Relaxed structures: HfSi2 on Cd2SeTe(110)

The contact is strained to fit the semiconductor's face, in one or more orientations, and the learned potential PET-MAD chose the terminations. DFT then relaxed each cell, with the semiconductor's middle held.

A periodic cell with two interfaces (Cd30Hf24Se19Si42Te17), relaxed in r2SCAN:
132
Lattice="4.5008 6.3242 0 -9.0015 6.3242 0 -4.1563 -0.0606 38.8325" pbc="T T T"
Te -2.25 1.58 0
Cd -4.501 6.213 0
Cd 0 6.213 0
Te -6.751 7.905 0
Te -2.25 7.905 0
Cd -4.501 12.537 0
Cd -2.25 3.273 2.25
Se -4.501 4.744 2.25
Se 0 4.744 2.25
Cd -6.751 9.598 2.25
Cd -2.25 9.598 2.25
Se -4.501 11.068 2.25
Te -2.25 1.58 4.5
Cd -9.002 6.213 4.5
Cd -4.501 6.213 4.5
Cd 0 6.213 4.5
Te -6.751 7.905 4.5
Te -2.25 7.905 4.5
Se -4.478 4.657 6.651
Se -0.027 4.726 6.737
Se -4.524 11.015 6.69
Cd -2.26 9.585 6.786
Cd -2.219 3.134 6.875
Cd -6.811 9.526 6.869
Cd -4.58 6.636 8.323
Cd -8.994 6.672 8.412
Cd 0.137 6.254 8.938
Te -2.241 7.955 9.085
Te -2.236 1.69 9.24
Te -6.736 8.033 9.248
Te -0.166 4.399 11.298
Cd -3.307 9.133 11.465
Se -6.298 5.042 12.358
Se -9.334 7.037 12.436
Se -3.444 2.86 12.457
Si -5.314 9.507 13.179
Si -2.375 7.427 13.29
Si 0.754 5.47 13.359
Hf -2.014 4.714 13.706
Hf -8.027 8.966 13.695
Hf -5.017 6.83 13.788
Hf -2.296 1.194 14.31
Hf -5.332 3.257 14.337
Hf -8.312 5.379 14.324
Si -0.57 6.831 14.85
Si -6.479 11.011 14.813
Si -3.569 8.908 14.857
Si -0.748 3.357 15.583
Si -3.754 5.439 15.61
Si -6.766 7.571 15.592
Si -9.125 7.394 15.945
Si -3.135 3.168 15.96
Si -6.134 5.281 15.963
Si 1.217 6.117 16.598
Si -1.802 8.231 16.645
Si -4.771 10.334 16.634
Hf -1.509 5.458 17.145
Hf -7.494 9.677 17.131
Hf -4.521 7.556 17.152
Hf -1.818 1.848 17.886
Hf -4.832 3.945 17.898
Hf -7.833 6.068 17.895
Si -0.042 7.514 18.372
Si -3.042 9.62 18.393
Si -6.04 11.731 18.376
Si -0.216 4.115 19.091
Si -3.221 6.212 19.109
Si -6.215 8.327 19.096
Si -2.58 3.942 19.441
Si -5.59 6.048 19.439
Si -8.579 8.168 19.441
Si -2.779 0.508 20.131
Si -5.787 2.614 20.148
Si -8.78 4.723 20.148
Hf -0.992 6.184 20.678
Hf -3.998 8.288 20.702
Hf -6.997 10.39 20.691
Hf -1.316 2.573 21.37
Hf -4.316 4.682 21.385
Hf -7.308 6.775 21.385
Si -4.018 1.931 21.894
Si -7.025 4.048 21.909
Si -10.016 6.133 21.898
Si 0.257 4.791 22.643
Si -2.739 6.893 22.663
Si -5.721 9.001 22.662
Si -8.104 8.811 22.94
Si -2.14 4.594 22.972
Si -5.127 6.697 22.993
Si -2.317 1.183 23.624
Si -5.265 3.343 23.66
Si -8.292 5.424 23.703
Hf -0.523 6.895 24.144
Hf -3.46 8.966 24.14
Hf -6.517 11.089 24.121
Hf -0.779 3.291 24.859
Hf -6.793 7.56 24.94
Hf -3.811 5.406 24.987
Si -3.491 2.597 25.223
Si -6.589 4.722 25.341
Si -9.557 6.821 25.35
Se -1.373 5.543 26.303
Se -4.426 7.751 26.323
Se -7.439 9.862 26.29
Cd -1.578 8.513 26.78
Te -7.982 5.928 27.232
Cd -1.991 2.077 27.344
Se -4.454 4.319 27.517
Cd -4.395 6.086 29.587
Te -2.033 7.758 29.615
Te -6.286 8.187 29.642
Te -10.901 7.688 29.997
Cd -8.332 6.524 30.336
Cd 0.172 6.382 30.434
Cd -6.352 3.092 31.947
Se -4.231 4.734 32.014
Cd -6.261 9.467 32.049
Cd -2.039 3.285 32.108
Se -8.544 4.654 32.155
Se -8.659 10.852 32.222
Cd -8.657 6.152 34.332
Cd -4.156 6.152 34.332
Cd 0.344 6.152 34.332
Te -10.907 7.844 34.332
Te -6.407 7.844 34.332
Te -1.906 7.844 34.332
Cd -6.407 3.213 36.582
Cd -1.906 3.213 36.582
Se -8.657 4.683 36.582
Se -4.156 4.683 36.582
Cd -6.407 9.537 36.582
Se -8.657 11.007 36.582

A periodic cell with two interfaces (Cd35Hf37Se19Si59Te21), relaxed in r2SCAN:
171
Lattice="4.5008 6.3242 0 -9.0015 6.3242 0 -3.8385 3.1444 48.2764" pbc="T T T"
Te -2.25 1.58 0
Cd -4.501 6.213 0
Cd 0 6.213 0
Te -6.751 7.905 0
Te -2.25 7.905 0
Cd -4.501 12.537 0
Cd -2.25 3.273 2.25
Se -4.501 4.744 2.25
Se 0 4.743 2.25
Cd -6.751 9.598 2.25
Cd -2.25 9.598 2.25
Se -4.501 11.068 2.25
Cd -4.501 6.213 4.5
Cd 0 6.213 4.5
Te -6.751 7.905 4.5
Te -2.25 7.905 4.5
Te 2.25 7.905 4.5
Cd -4.501 12.537 4.5
Se -4.463 10.959 6.637
Se -4.446 4.711 6.698
Se -0.052 4.715 6.737
Cd -2.23 3.184 6.824
Cd -2.173 9.497 6.827
Cd -6.794 9.601 6.801
Cd -8.941 6.499 8.441
Cd -4.283 6.694 8.365
Cd -0.373 6.253 8.917
Te 2.132 7.658 8.953
Te -6.674 7.954 9.135
Te -2.276 8.285 9.302
Se -1.432 4.815 10.973
Cd -1.93 2.184 11.66
Cd -5.987 9.029 11.773
Te -5.994 11.793 12.473
Te -0.026 7.991 12.619
Se -8.438 8.726 12.772
Te -6.266 5.183 12.886
Cd -3.227 5.378 12.928
Hf 0.154 5.063 13.134
Se -3.916 8.147 13.092
Hf -5.08 6.639 15.107
Hf -2.868 9.77 15.066
Hf -5.966 11.882 15.319
Hf 0.089 7.654 15.4
Hf -8.204 8.804 15.368
Hf -2.107 4.561 15.521
Si -7.789 6.117 15.637
Si -4.763 3.983 15.702
Si 0.473 5.073 15.745
Si -5.546 9.289 15.822
Si -1.798 1.882 15.869
Si -2.491 7.188 15.898
Si -6.306 5.056 17.282
Si -9.258 7.129 17.416
Si -4.038 8.242 17.401
Si -3.312 2.96 17.481
Si -0.991 6.114 17.509
Si -7.046 10.338 17.454
Hf -0.657 3.459 18.229
Hf -3.689 5.592 18.194
Hf 1.609 6.644 18.237
Hf -6.648 7.686 18.19
Hf -1.42 8.775 18.208
Hf -4.407 10.85 18.195
Si -7.782 6.107 20.244
Si -2.532 7.172 20.238
Si -5.533 9.273 20.241
Si -1.783 1.894 20.254
Si -4.789 4.013 20.251
Si -2.165 4.537 20.264
Si 0.47 5.06 20.257
Si -5.159 6.647 20.251
Si 0.094 7.704 20.275
Si -8.151 8.747 20.267
Si -2.912 9.812 20.258
Si -5.896 11.909 20.271
Hf -1.034 6.118 22.348
Hf -3.281 2.956 22.352
Hf -6.281 5.062 22.353
Hf -9.279 7.171 22.356
Hf -4.032 8.226 22.35
Hf -7.029 10.331 22.353
Si -0.655 3.482 23.027
Si -3.655 5.59 23.028
Si 1.596 6.644 23.026
Si -6.656 7.697 23.028
Si -1.405 8.753 23.029
Si -4.405 10.86 23.028
Si -2.153 4.534 24.619
Si -5.155 6.644 24.624
Si 0.099 7.698 24.618
Si -8.159 8.755 24.62
Si -2.904 9.807 24.621
Si -5.907 11.918 24.618
Hf -4.776 4.007 25.304
Hf -7.783 6.119 25.301
Hf -2.525 7.17 25.297
Hf -10.781 8.227 25.313
Hf -5.532 9.282 25.296
Hf -8.532 11.389 25.312
Si -3.274 2.966 27.402
Si -6.28 5.068 27.377
Si -3.644 5.592 27.387
Si -1.039 6.125 27.399
Si -9.28 7.169 27.399
Si -6.655 7.709 27.389
Si -4.028 8.226 27.402
Si -1.407 8.738 27.388
Si -9.653 9.803 27.402
Si -7.013 10.332 27.397
Si -4.419 10.862 27.382
Si -7.408 12.968 27.399
Hf -5.175 6.606 29.428
Hf -2.883 9.848 29.418
Hf -2.141 4.573 29.484
Hf 0.077 7.69 29.48
Hf -8.129 8.777 29.478
Hf -5.917 11.886 29.475
Si -4.741 3.978 30.134
Si -7.839 6.158 30.178
Si -10.768 8.227 30.216
Si -8.53 11.404 30.196
Si -2.668 7.268 30.368
Si -5.374 9.192 30.378
Si -6.29 5.056 31.535
Si -7.014 10.291 31.731
Si -3.302 2.953 31.843
Si -1.056 6.189 31.785
Si -9.275 7.204 31.903
Hf -6.583 7.66 32.302
Hf -1.512 8.802 32.319
Hf -9.684 9.86 32.307
Hf -7.409 12.941 32.31
Hf -3.706 5.652 32.392
Hf -4.374 10.828 32.387
Se -3.988 8.25 33.458
Te -6.339 5.283 34.336
Te -6.232 11.62 34.638
Te -2.09 4.527 34.72
Cd 0.569 8.478 34.656
Cd -8.009 9.166 34.736
Cd -1.772 6.373 37.009
Se -3.823 8.003 36.98
Cd -5.983 6.545 37.072
Se -8.249 8.017 37.141
Cd -6.003 12.922 37.138
Se 0.554 7.735 37.216
Te -6.131 4.717 39.217
Te -1.628 4.671 39.266
Cd -3.825 9.228 39.278
Cd 0.601 9.347 39.341
Te -5.99 11.085 39.275
Cd -8.276 9.476 39.378
Cd -6.093 6.382 41.481
Cd -1.605 6.387 41.491
Cd -6.072 12.759 41.52
Se -8.317 7.898 41.55
Se -3.846 7.856 41.572
Se -8.356 14.179 41.569
Te -6.089 4.725 43.776
Cd -8.339 9.357 43.776
Cd -3.839 9.357 43.776
Cd 0.662 9.357 43.776
Te -10.59 11.049 43.776
Te -6.089 11.049 43.776
Cd -6.089 6.418 46.026
Cd -1.588 6.418 46.026
Se -8.339 7.888 46.026
Se -3.839 7.888 46.026
Cd -6.089 12.742 46.026
Se -8.339 14.212 46.026

A periodic cell with two interfaces (Cd39Hf36Se21Si59Te21), relaxed in r2SCAN:
176
Lattice="4.5008 6.3242 0 -9.0015 6.3242 0 -2.1423 2.0844 49.4046" pbc="T T T"
Te -2.25 1.58 0
Cd -4.501 6.213 0
Cd 0 6.213 0
Te -6.751 7.905 0
Te -2.25 7.905 0
Cd -4.501 12.537 0
Cd -2.25 3.273 2.25
Se -4.501 4.744 2.25
Se 0 4.744 2.25
Cd -6.751 9.598 2.25
Cd -2.25 9.598 2.25
Se -4.501 11.068 2.25
Cd -4.501 6.213 4.5
Cd 0 6.213 4.5
Te -6.751 7.905 4.5
Te -2.25 7.905 4.5
Te 2.25 7.905 4.5
Cd -4.501 12.537 4.5
Se -4.454 4.726 6.677
Se -0.007 4.722 6.722
Cd -2.241 9.643 6.72
Cd -2.219 3.205 6.798
Cd -6.764 9.57 6.798
Se -4.512 11.069 6.765
Cd -4.505 6.453 8.683
Cd -0.002 6.172 8.967
Te -2.155 7.988 8.983
Te 2.286 7.81 9.053
Te -6.809 7.976 9.127
Cd -4.425 12.438 9.096
Cd -2.251 3.59 10.855
Se -4.393 5.074 10.928
Cd -2.05 9.842 11.114
Se 0.021 4.765 11.221
Se -4.488 10.884 11.286
Cd -6.799 9.471 11.639
Cd -3.827 6.908 12.936
Te -1.621 8.523 13.642
Te -6.556 7.327 13.698
Cd -0.624 5.557 13.828
Cd -3.845 11.188 13.944
Te 2.203 6.266 14.008
Se -0.474 2.847 14.28
Se -3.552 4.652 14.296
Hf -4.875 6.119 16.18
Hf 0.385 7.196 16.22
Hf -7.893 8.346 16.191
Hf -1.838 4.092 16.252
Hf -2.633 9.362 16.255
Hf -5.664 11.482 16.344
Si -7.504 5.67 16.785
Si -2.272 6.732 16.844
Si -5.231 8.81 16.792
Si -4.527 3.516 16.943
Si -1.52 1.467 16.983
Si 0.756 4.617 16.971
Si -3.391 5.137 18.41
Si -6.375 7.238 18.39
Si -4.12 10.41 18.413
Si -0.382 3.029 18.483
Si 1.86 6.2 18.494
Si -1.164 8.281 18.463
Hf -3.03 2.496 19.231
Hf -6.014 4.61 19.205
Hf -0.773 5.674 19.214
Hf -8.999 6.723 19.219
Hf -3.764 7.766 19.206
Hf -6.751 9.866 19.216
Si -4.885 6.193 21.245
Si -1.505 1.448 21.294
Si -4.514 3.561 21.292
Si -1.886 4.083 21.256
Si 0.745 4.609 21.289
Si -7.51 5.658 21.288
Si -2.268 6.72 21.292
Si 0.359 7.244 21.269
Si -7.885 8.301 21.255
Si -5.249 8.832 21.288
Si -2.64 9.355 21.256
Si -5.629 11.462 21.255
Hf -0.383 3.033 23.347
Hf 1.868 6.189 23.348
Hf -6.386 7.242 23.346
Hf -4.134 10.409 23.349
Hf -3.384 5.139 23.351
Hf -1.139 8.304 23.35
Si -3.008 2.505 24.068
Si -6.01 4.613 24.061
Si -0.761 5.667 24.069
Si -9.008 6.72 24.062
Si -3.764 7.777 24.061
Si -6.755 9.877 24.06
Si -1.885 4.088 25.59
Si -4.883 6.192 25.585
Si 0.368 7.249 25.586
Si -7.881 8.3 25.585
Si -2.636 9.359 25.589
Si -5.63 11.462 25.585
Hf -1.503 1.448 26.292
Hf -4.515 3.559 26.299
Hf 0.748 4.613 26.292
Hf -7.506 5.668 26.294
Hf -2.261 6.729 26.3
Hf -5.258 8.826 26.297
Si -0.372 3.023 28.343
Si -3.011 2.503 28.383
Si -6.013 4.623 28.399
Si -3.397 5.152 28.357
Si -0.752 5.671 28.381
Si 1.877 6.192 28.355
Si -8.996 6.714 28.394
Si -6.382 7.248 28.357
Si -3.768 7.777 28.4
Si -1.142 8.311 28.363
Si -6.748 9.878 28.392
Si -4.131 10.414 28.37
Hf -1.871 4.083 30.416
Hf 0.377 7.237 30.427
Hf -7.865 8.294 30.443
Hf -2.625 9.357 30.441
Hf -5.642 11.476 30.446
Hf -4.903 6.208 30.473
Si -1.499 1.461 31.187
Si -4.512 3.566 31.195
Si 0.737 4.583 31.211
Si -2.257 6.718 31.168
Si -5.211 8.935 31.367
Si -3.053 11.897 31.382
Si -3.302 5.112 32.713
Si 1.914 6.156 32.704
Si -6.435 7.281 32.652
Si -1.201 8.329 32.724
Si -0.433 3.001 32.777
Hf -0.736 5.656 33.3
Hf -3.797 7.729 33.337
Hf 1.436 8.799 33.275
Hf -4.52 13.039 33.322
Hf -6.826 9.867 33.396
Hf -5.889 4.685 33.485
Te -4.191 10.444 34.849
Se -4.977 6.543 35.371
Te 0.364 4.459 35.706
Cd -1.79 7.158 35.68
Cd -10.365 8.074 35.7
Cd -7.483 7.518 35.789
Te 0.089 9.448 35.753
Cd -4.38 5.295 37.836
Se -6.512 13.4 38.216
Cd 0.282 5.609 38.284
Se -6.725 6.74 38.335
Se -2.137 6.72 38.304
Cd -4.481 11.801 38.489
Te -4.421 3.728 40.278
Cd -2.085 8.287 40.445
Te -4.442 9.843 40.427
Te -8.825 10.084 40.409
Cd -2.121 2.143 40.491
Cd -6.743 8.213 40.519
Cd -4.391 5.316 42.6
Cd -4.428 11.635 42.618
Cd 0.131 5.4 42.678
Se -6.667 6.753 42.733
Se -2.149 6.815 42.686
Se -6.619 13.192 42.653
Te -4.393 3.665 44.904
Cd -6.643 8.298 44.904
Cd -2.142 8.298 44.904
Cd 2.358 8.298 44.904
Te -8.893 9.989 44.904
Te -4.393 9.989 44.904
Cd -4.393 5.358 47.155
Cd 0.108 5.358 47.155
Se -6.643 6.828 47.155
Se -2.142 6.828 47.155
Cd -4.393 11.682 47.155
Se -6.643 13.152 47.155

A periodic cell with two interfaces (Cd44Hf54Se25Si90Te25), relaxed in r2SCAN:
238
Lattice="9.0015 6.3242 0 -9.0015 6.3242 0 -0.2954 -0.0975 47.2183" pbc="T T T"
Te -2.25 1.58 0
Te 2.25 1.58 0
Cd -4.501 6.213 0
Cd 0 6.213 0
Cd 4.501 6.213 0
Te -2.25 7.905 0
Te 2.25 7.905 0
Cd 0 12.537 0
Cd -2.25 3.273 2.25
Cd 2.25 3.273 2.25
Se -4.501 4.744 2.25
Se 0 4.744 2.25
Se 4.501 4.744 2.25
Cd -2.25 9.598 2.25
Cd 2.25 9.598 2.25
Se 0 11.068 2.25
Te -2.25 1.58 4.5
Cd -4.501 6.213 4.5
Cd 0 6.213 4.5
Cd 4.501 6.213 4.5
Te -6.751 7.905 4.5
Te -2.25 7.905 4.5
Te 2.25 7.905 4.5
Cd 0 12.537 4.5
Cd -2.281 3.435 6.615
Se 4.4 4.601 6.608
Se 0.056 4.699 6.7
Cd -2.25 9.705 6.672
Se 0.066 11.015 6.684
Se -4.554 4.802 6.776
Cd 2.293 9.469 6.853
Cd 2.194 3.021 6.982
Te -2.28 1.565 8.67
Cd 4.452 6.17 8.733
Cd 0.142 6.344 8.779
Cd 0.043 12.551 8.83
Cd -4.514 6.475 8.853
Te -2.18 8.06 8.943
Te 2.356 7.952 9.202
Te 2.165 1.552 9.481
Cd -2.409 3.493 10.713
Se 4.353 4.226 10.656
Se 0.118 4.525 10.909
Se -1.144 11.592 11.101
Si -3.328 6.252 11.615
Hf -2.683 9.107 11.707
Si 4.746 7.77 11.816
Se -0.158 8.318 11.932
Se 2.644 10.638 11.874
Hf 1.247 3.163 13.005
Hf 4.246 5.349 13.046
Hf -0.805 5.969 13.064
Hf 7.127 7.135 13.114
Hf 2.236 8.176 13.11
Hf -3.934 3.897 13.225
Hf -5.76 6.568 13.172
Hf 0.281 10.763 13.199
Si -5.036 9.075 13.555
Si -1.341 3.375 13.686
Si 1.744 5.641 13.818
Si 0.73 0.671 13.85
Si -2.398 10.931 13.858
Si -3.222 6.475 13.956
Si 4.691 7.752 14.114
Si 0.567 7.143 15.121
Si 2.786 4.108 15.227
Si -7.184 5.436 15.209
Si 3.501 9.334 15.212
Si -2.28 4.842 15.341
Si -1.247 9.638 15.291
Si -0.345 2.079 15.38
Si 5.734 6.22 15.411
Si -4.383 7.773 15.423
Hf 2.134 1.661 16.219
Hf -2.856 2.421 16.207
Hf 0.246 4.569 16.162
Hf 8.253 5.895 16.203
Hf 3.14 6.665 16.183
Hf 5.244 3.822 16.258
Hf -4.765 5.285 16.26
Hf -1.848 7.289 16.279
Hf 1.146 9.439 16.264
Si 0.685 0.657 18.331
Si 3.684 2.764 18.335
Si 1.188 3.125 18.341
Si -1.309 3.476 18.31
Si 6.703 4.876 18.34
Si 4.186 5.233 18.348
Si 1.692 5.584 18.311
Si 7.191 7.329 18.34
Si 4.678 7.69 18.319
Si -0.319 8.385 18.349
Si 2.689 10.502 18.341
Si -3.817 3.826 18.373
Si -0.795 5.918 18.366
Si -3.313 6.286 18.361
Si -5.828 6.637 18.388
Si 2.181 8.04 18.367
Si -2.811 8.738 18.404
Si 0.186 10.848 18.39
Hf -0.315 2.071 20.481
Hf 2.687 4.176 20.486
Hf -2.306 4.867 20.5
Hf -7.316 5.582 20.507
Hf 5.687 6.283 20.487
Hf 0.69 6.979 20.505
Hf -4.319 7.694 20.513
Hf 3.689 9.09 20.499
Hf -1.316 9.799 20.515
Si 2.182 1.718 21.3
Si -2.815 2.414 21.295
Si 5.186 3.827 21.298
Si 0.191 4.524 21.298
Si -4.812 5.227 21.295
Si 8.187 5.934 21.297
Si 3.19 6.632 21.294
Si -1.814 7.333 21.299
Si 1.187 9.443 21.294
Si 1.185 3.119 22.882
Si -3.815 3.822 22.876
Si 4.189 5.229 22.878
Si -0.813 5.931 22.879
Si -5.813 6.634 22.874
Si 7.188 7.335 22.873
Si 2.187 8.038 22.872
Si -2.815 8.742 22.876
Si 0.188 10.851 22.873
Hf 0.688 0.66 23.681
Hf 3.686 2.769 23.676
Hf -1.317 3.471 23.669
Hf 6.689 4.877 23.678
Hf 1.69 5.579 23.668
Hf -3.312 6.283 23.674
Hf 4.691 7.686 23.674
Hf -0.315 8.391 23.676
Hf 2.686 10.497 23.68
Si 2.192 1.723 25.81
Si -0.322 2.074 25.832
Si -2.806 2.421 25.797
Si 5.179 3.821 25.817
Si 2.684 4.176 25.843
Si 0.184 4.53 25.791
Si -2.306 4.884 25.837
Si -4.807 5.229 25.805
Si -7.305 5.584 25.838
Si 8.176 5.937 25.803
Si 5.69 6.279 25.84
Si 3.191 6.623 25.806
Si 0.692 6.984 25.829
Si -1.817 7.337 25.813
Si -4.311 7.689 25.843
Si 3.684 9.085 25.835
Si 1.19 9.43 25.8
Si -1.321 9.793 25.849
Hf 1.109 3.132 27.933
Hf -3.831 3.792 27.922
Hf -0.717 5.968 27.936
Hf 0.183 10.845 27.918
Hf 4.229 5.236 27.952
Hf -5.744 6.675 27.967
Hf 7.187 7.371 27.974
Hf 2.163 7.974 27.969
Hf -2.88 8.704 27.981
Si 0.685 0.678 28.649
Si 2.708 10.444 28.687
Si 4.697 7.664 28.84
Si -0.355 8.436 28.816
Si 6.714 4.864 28.881
Si 3.534 2.954 29.032
Si -1.452 3.685 29.019
Si 1.808 5.415 29.025
Si -3.169 6.106 28.977
Si -7.319 5.57 30.112
Si -0.298 2.101 30.24
Si -4.334 7.672 30.232
Si 0.636 6.961 30.322
Si 3.741 9.115 30.396
Si 5.668 6.253 30.504
Si -1.259 9.8 30.549
Hf 2.16 1.682 31.045
Hf -2.775 2.432 31.043
Hf -4.805 5.247 30.991
Hf 8.248 5.982 31.033
Hf 3.138 6.629 31.026
Hf 5.214 3.774 31.122
Hf 0.167 4.518 31.067
Hf -1.867 7.285 31.085
Hf 1.256 9.454 31.062
Si 2.698 4.166 31.778
Si -2.342 4.849 31.908
Te -7.177 5.605 32.873
Te 1.132 2.961 33.464
Cd -1.522 10.892 33.519
Te 1.795 7.894 33.551
Te -3.055 8.398 33.576
Cd 4.341 5.904 33.696
Te 6.771 7.618 33.666
Cd -0.573 6.157 33.754
Se -4.758 4.735 35.769
Cd -2.604 3.224 35.889
Cd 2.105 9.558 35.909
Se -0.311 10.841 36.002
Se 4.201 4.776 36.119
Se -0.503 4.909 36.132
Cd 1.838 3.569 36.183
Cd -2.608 9.516 36.267
Te 1.951 1.486 38.075
Cd -4.86 5.928 38.095
Te -2.53 1.537 38.171
Te 1.922 7.872 38.189
Cd -0.322 12.451 38.151
Cd 4.196 6.246 38.367
Cd -0.365 6.263 38.423
Te -2.711 7.769 38.377
Cd 1.948 3.094 40.405
Se -0.303 11.011 40.444
Cd -2.563 3.182 40.46
Se -4.819 4.647 40.465
Se -0.283 4.615 40.509
Se 4.159 4.647 40.496
Cd 1.933 9.513 40.475
Cd -2.558 9.578 40.528
Te 1.955 1.483 42.718
Cd -4.796 6.116 42.718
Cd -0.295 6.116 42.718
Cd 4.205 6.116 42.718
Te -2.546 7.807 42.718
Te 1.955 7.807 42.718
Te 6.456 7.807 42.718
Cd -0.295 12.44 42.718
Cd -2.546 3.176 44.968
Cd 1.955 3.176 44.968
Se -4.796 4.646 44.968
Se -0.295 4.646 44.968
Se 4.205 4.646 44.968
Cd -2.546 9.5 44.968
Cd 1.955 9.5 44.968
Se -0.295 10.97 44.968
